Relaxed surfaces of NbHf2C3 (Immm)

Miller indices refer to the conventional cell with roughly a = 3.2 Å, b = 9.7 Å, c = 4.6 Å. A slab's termination, or an adsorbate's site, needn't be the most stable one. Unless it was free, the lattice is the bulk crystal's, which may come from another functional.

A (001) slab (15 C, 10 Hf and 5 Nb atoms), relaxed in r2SCAN:
30
Lattice="3.2394 0 0 0 9.73 0 0 0 24.1558" pbc="T T F"
C 1.62 1.569 7.502
C 1.62 4.865 7.513
C 1.62 8.161 7.502
Hf 0 3.233 7.573
Hf 0 6.497 7.573
Nb 0 0 7.693
C 0 0 9.76
Hf 1.62 1.652 9.834
C 0 3.265 9.753
Nb 1.62 4.865 9.83
C 0 6.465 9.753
Hf 1.62 8.078 9.834
Nb 0 0 12.078
C 1.62 1.598 12.078
Hf 0 3.247 12.078
C 1.62 4.865 12.078
Hf 0 6.483 12.078
C 1.62 8.132 12.078
Hf 1.62 1.652 14.322
Nb 1.62 4.865 14.326
Hf 1.62 8.078 14.322
C 0 0 14.396
C 0 3.265 14.403
C 0 6.465 14.403
Nb 0 0 16.463
Hf 0 3.233 16.583
C 1.62 4.865 16.643
Hf 0 6.497 16.583
C 1.62 1.569 16.653
C 1.62 8.161 16.653

A (130) slab (15 C, 10 Hf and 5 Nb atoms), relaxed in r2SCAN:
30
Lattice="4.5779 0 0 -2.2889 6.8759 0 0 0 24.2113" pbc="T T F"
C 0 0.036 7.537
C 2.289 2.283 7.541
C 0 4.545 7.499
Hf 2.289 0.015 7.6
Hf 2.289 4.567 7.599
Nb 0 2.281 7.698
C 0 2.276 9.76
Hf 0 4.602 9.849
C 2.289 4.61 9.794
C 0 6.871 9.789
Hf 2.289 2.301 9.863
Nb 2.289 6.843 9.863
Hf 2.289 0.006 12.102
Hf 0 2.292 12.11
C 2.289 2.31 12.126
C 0 4.587 12.106
Nb 2.289 4.587 12.106
C 2.289 6.863 12.085
Nb 2.289 2.331 14.349
Hf 2.289 6.872 14.348
C 0 2.303 14.423
Hf 0 4.571 14.362
C 2.289 4.564 14.417
C 2.289 0.021 14.451
Nb 2.289 0.016 16.514
Hf 0 2.282 16.611
Hf 2.289 4.607 16.612
C 0 0.015 16.67
C 2.289 2.261 16.674
C 0 4.629 16.712
